Relaxed surfaces of InPd5Si (P4/mmm)

Miller indices refer to the conventional cell with roughly a = 4.0 Å, c = 6.8 Å. A slab's termination, or an adsorbate's site, needn't be the most stable one. Unless it was free, the lattice is the bulk crystal's, which may come from another functional.

A (112) slab (4 In, 20 Pd and 4 Si atoms), relaxed in RPBE:
28
Lattice="5.7135 0 0 0 9.0932 0 0 0 21.4322" pbc="T T F"
Pd 1.43 2.937 7.219
Pd 4.284 2.937 7.219
In 0 5.546 7.348
Pd 2.857 5.497 7.409
Si 0 0.986 7.558
Pd 1.428 8.089 7.605
Pd 4.286 8.089 7.605
Pd 1.455 1.17 9.466
Pd 4.259 1.17 9.466
Pd 0 3.691 9.554
In 2.857 3.73 9.596
Si 2.857 8.247 9.616
Pd 1.423 6.252 9.798
Pd 4.291 6.252 9.798
Pd 1.434 8.462 11.635
Pd 4.28 8.462 11.635
In 0 1.891 11.837
Si 0 6.467 11.816
Pd 2.857 1.93 11.878
Pd 1.402 4.452 11.966
Pd 4.311 4.452 11.966
Pd 1.429 6.626 13.827
Pd 4.285 6.626 13.827
Si 2.857 4.635 13.874
Pd 0 0.124 14.023
In 2.857 0.075 14.085
Pd 1.427 2.684 14.213
Pd 4.286 2.684 14.213

A (112) slab with H added as an adsorbate (1 H, 8 In, 40 Pd and 8 Si atoms), relaxed in RPBE with the first 28 atoms held:
57
Lattice="5.7135 9.0932 0 -5.7135 9.0932 0 0 0 21.4322" pbc="T T F"
Pd -1.43 2.937 5.969
Pd 1.43 2.937 5.969
Pd -1.43 12.03 5.969
Pd 1.43 12.03 5.969
In 0 5.546 6.098
In 0 14.639 6.098
Pd -2.857 5.497 6.159
Pd 2.857 5.497 6.159
Si 0 0.986 6.308
Si 0 10.079 6.308
Pd -4.286 8.089 6.355
Pd -1.428 8.089 6.355
Pd 1.428 8.089 6.355
Pd 4.286 8.089 6.355
Pd -4.259 10.263 8.216
Pd -1.455 10.263 8.216
Pd 1.455 10.263 8.216
Pd 4.259 10.263 8.216
Pd 0 3.691 8.304
In -2.857 12.823 8.346
Pd 0 12.785 8.304
In 2.857 12.823 8.346
Si -2.857 8.247 8.366
Si 2.857 8.247 8.366
Pd -1.423 6.252 8.548
Pd 1.423 6.252 8.548
Pd -1.423 15.345 8.548
Pd 1.423 15.345 8.548
Pd -4.282 8.469 10.396
Pd -1.44 8.461 10.389
Pd 1.44 8.461 10.389
Pd 4.282 8.469 10.396
In 0 1.897 10.606
Si 0 6.469 10.569
Pd -2.856 11.032 10.627
In 0 10.983 10.587
Pd 2.856 11.032 10.627
Si 0 15.573 10.572
Pd -1.407 4.454 10.725
Pd 1.407 4.455 10.725
Pd -1.401 13.551 10.717
Pd 1.401 13.551 10.717
Si -2.864 4.645 12.629
Si 2.864 4.645 12.629
Pd -1.428 6.629 12.583
Pd 1.428 6.629 12.583
Pd -1.421 15.733 12.578
Pd 1.421 15.733 12.578
In -2.861 9.176 12.844
Pd 0 9.22 12.773
In 2.861 9.175 12.844
Pd 0 0.176 12.868
Pd -1.429 2.68 13.011
Pd 1.428 2.68 13.01
Pd -1.423 11.784 12.956
Pd 1.423 11.784 12.956
H 0 1.742 13.808

A (112) slab with H added as an adsorbate (1 H, 8 In, 40 Pd and 8 Si atoms), relaxed in RPBE with the first 28 atoms held:
57
Lattice="5.7135 9.0932 0 -5.7135 9.0932 0 0 0 21.4322" pbc="T T F"
Pd -1.43 2.937 5.969
Pd 1.43 2.937 5.969
Pd -1.43 12.03 5.969
Pd 1.43 12.03 5.969
In 0 5.546 6.098
In 0 14.639 6.098
Pd -2.857 5.497 6.159
Pd 2.857 5.497 6.159
Si 0 0.986 6.308
Si 0 10.079 6.308
Pd -4.286 8.089 6.355
Pd -1.428 8.089 6.355
Pd 1.428 8.089 6.355
Pd 4.286 8.089 6.355
Pd -4.259 10.263 8.216
Pd -1.455 10.263 8.216
Pd 1.455 10.263 8.216
Pd 4.259 10.263 8.216
Pd 0 3.691 8.304
In -2.857 12.823 8.346
Pd 0 12.785 8.304
In 2.857 12.823 8.346
Si -2.857 8.247 8.366
Si 2.857 8.247 8.366
Pd -1.423 6.252 8.548
Pd 1.423 6.252 8.548
Pd -1.423 15.345 8.548
Pd 1.423 15.345 8.548
Pd -4.274 8.454 10.393
Pd -1.442 8.471 10.388
Pd 1.442 8.471 10.388
Pd 4.274 8.454 10.393
In 0 1.886 10.6
Si 0 6.478 10.568
Pd -2.859 11.028 10.626
In 0 10.999 10.593
Pd 2.859 11.028 10.626
Si 0 15.549 10.554
Pd -1.4 4.46 10.719
Pd 1.4 4.46 10.719
Pd -1.413 13.558 10.733
Pd 1.413 13.558 10.733
Si -2.841 4.636 12.64
Si 2.841 4.636 12.64
Pd -1.435 6.634 12.573
Pd 1.435 6.634 12.573
Pd -1.421 15.726 12.606
Pd 1.421 15.726 12.606
Pd 0 9.226 12.765
Pd 0 0.118 12.883
In -2.842 9.195 12.851
In 2.842 9.195 12.851
Pd -1.42 2.668 12.955
Pd 1.42 2.668 12.955
Pd -1.429 11.787 12.971
Pd 1.429 11.787 12.971
H 0 16.585 13.431

A (112) slab with S added as an adsorbate (8 In, 40 Pd, 1 S and 8 Si atoms), relaxed in RPBE with the first 28 atoms held:
57
Lattice="5.7135 9.0932 0 -5.7135 9.0932 0 0 0 21.4322" pbc="T T F"
Pd -1.43 2.937 5.969
Pd 1.43 2.937 5.969
Pd -1.43 12.03 5.969
Pd 1.43 12.03 5.969
In 0 5.546 6.098
In 0 14.639 6.098
Pd -2.857 5.497 6.159
Pd 2.857 5.497 6.159
Si 0 0.986 6.308
Si 0 10.079 6.308
Pd -4.286 8.089 6.355
Pd -1.428 8.089 6.355
Pd 1.428 8.089 6.355
Pd 4.286 8.089 6.355
Pd -4.259 10.263 8.216
Pd -1.455 10.263 8.216
Pd 1.455 10.263 8.216
Pd 4.259 10.263 8.216
Pd 0 3.691 8.304
In -2.857 12.823 8.346
Pd 0 12.785 8.304
In 2.857 12.823 8.346
Si -2.857 8.247 8.366
Si 2.857 8.247 8.366
Pd -1.423 6.252 8.548
Pd 1.423 6.252 8.548
Pd -1.423 15.345 8.548
Pd 1.423 15.345 8.548
Pd -4.283 8.473 10.372
Pd -1.43 8.473 10.372
Pd 1.436 8.46 10.383
Pd 4.277 8.46 10.383
In 0.005 1.901 10.575
Si -0.015 6.476 10.579
Pd -2.857 11.049 10.606
In -0.005 10.994 10.575
Pd 2.857 11.019 10.609
Si 0.015 15.569 10.579
Pd 1.393 4.464 10.715
Pd -1.393 13.557 10.715
Pd -1.42 4.458 10.773
Pd 1.42 13.551 10.773
Si 2.857 4.637 12.618
Pd 1.43 6.62 12.593
Pd -1.439 6.724 12.585
Pd -1.43 15.713 12.593
Pd 1.439 15.817 12.585
Si 2.857 13.552 12.722
Pd 0.006 0.102 12.758
In 2.857 9.117 12.841
Pd -0.006 9.195 12.758
In -2.857 9.251 12.82
Pd -1.422 2.544 12.942
Pd 1.422 11.637 12.942
Pd 1.428 2.685 12.953
Pd -1.428 11.778 12.953
S -2.857 5.766 14.405

A (112) slab with S added as an adsorbate (8 In, 40 Pd, 1 S and 8 Si atoms), relaxed in RPBE with the first 28 atoms held:
57
Lattice="5.7135 9.0932 0 -5.7135 9.0932 0 0 0 21.4322" pbc="T T F"
Pd -1.43 2.937 5.969
Pd 1.43 2.937 5.969
Pd -1.43 12.03 5.969
Pd 1.43 12.03 5.969
In 0 5.546 6.098
In 0 14.639 6.098
Pd -2.857 5.497 6.159
Pd 2.857 5.497 6.159
Si 0 0.986 6.308
Si 0 10.079 6.308
Pd -4.286 8.089 6.355
Pd -1.428 8.089 6.355
Pd 1.428 8.089 6.355
Pd 4.286 8.089 6.355
Pd -4.259 10.263 8.216
Pd -1.455 10.263 8.216
Pd 1.455 10.263 8.216
Pd 4.259 10.263 8.216
Pd 0 3.691 8.304
In -2.857 12.823 8.346
Pd 0 12.785 8.304
In 2.857 12.823 8.346
Si -2.857 8.247 8.366
Si 2.857 8.247 8.366
Pd -1.423 6.252 8.548
Pd 1.423 6.252 8.548
Pd -1.423 15.345 8.548
Pd 1.423 15.345 8.548
Pd -4.29 8.475 10.404
Pd -1.443 8.456 10.382
Pd 1.442 8.455 10.382
Pd 4.289 8.475 10.404
In -0.001 1.895 10.618
Si 0 6.456 10.563
Pd -2.867 11.032 10.643
In -0.001 10.987 10.594
Pd 2.866 11.032 10.643
Si 0 15.575 10.577
Pd -1.415 4.438 10.726
Pd 1.415 4.438 10.725
Pd -1.4 13.551 10.718
Pd 1.399 13.551 10.718
Si -2.883 4.655 12.637
Si 2.882 4.655 12.637
Pd -1.426 6.624 12.582
Pd 1.424 6.624 12.583
Pd -1.42 15.73 12.594
Pd 1.418 15.729 12.594
In -2.833 9.145 12.836
In 2.832 9.145 12.836
Pd -0.001 9.213 12.769
Pd -0.001 0.13 12.93
Pd -1.421 11.785 12.962
Pd 1.419 11.785 12.961
Pd -1.457 2.708 13.053
Pd 1.455 2.709 13.053
S 0 1.759 14.629

A (112) slab with S added as an adsorbate (8 In, 40 Pd, 1 S and 8 Si atoms), relaxed in RPBE with the first 28 atoms held:
57
Lattice="5.7135 9.0932 0 -5.7135 9.0932 0 0 0 21.4322" pbc="T T F"
Pd -1.43 2.937 5.969
Pd 1.43 2.937 5.969
Pd -1.43 12.03 5.969
Pd 1.43 12.03 5.969
In 0 5.546 6.098
In 0 14.639 6.098
Pd -2.857 5.497 6.159
Pd 2.857 5.497 6.159
Si 0 0.986 6.308
Si 0 10.079 6.308
Pd -4.286 8.089 6.355
Pd -1.428 8.089 6.355
Pd 1.428 8.089 6.355
Pd 4.286 8.089 6.355
Pd -4.259 10.263 8.216
Pd -1.455 10.263 8.216
Pd 1.455 10.263 8.216
Pd 4.259 10.263 8.216
Pd 0 3.691 8.304
In -2.857 12.823 8.346
Pd 0 12.785 8.304
In 2.857 12.823 8.346
Si -2.857 8.247 8.366
Si 2.857 8.247 8.366
Pd -1.423 6.252 8.548
Pd 1.423 6.252 8.548
Pd -1.423 15.345 8.548
Pd 1.423 15.345 8.548
Pd -4.274 8.464 10.411
Pd -1.443 8.451 10.4
Pd 1.44 8.458 10.373
Pd 4.299 8.469 10.398
In 0.009 1.89 10.623
Si 0.004 6.46 10.554
In -0.018 10.984 10.593
Pd 2.862 11.019 10.632
Si 0.006 15.57 10.568
Pd -1.388 4.427 10.708
Pd 1.42 4.457 10.71
Pd -2.884 11.007 10.688
Pd -1.39 13.545 10.708
Pd 1.411 13.537 10.698
Si -2.862 4.615 12.614
Si 2.892 4.673 12.614
Pd -1.408 6.567 12.581
Pd 1.422 6.622 12.572
Pd -1.423 15.738 12.574
Pd 1.416 15.67 12.594
Pd 0.026 9.202 12.77
In 2.848 9.17 12.825
Pd -0.062 0.12 12.875
In -2.765 9.027 12.885
Pd 1.404 11.77 12.95
Pd -1.449 2.707 13.009
Pd 1.382 2.856 13.026
Pd -1.446 11.793 12.974
S -4.383 10.171 14.532
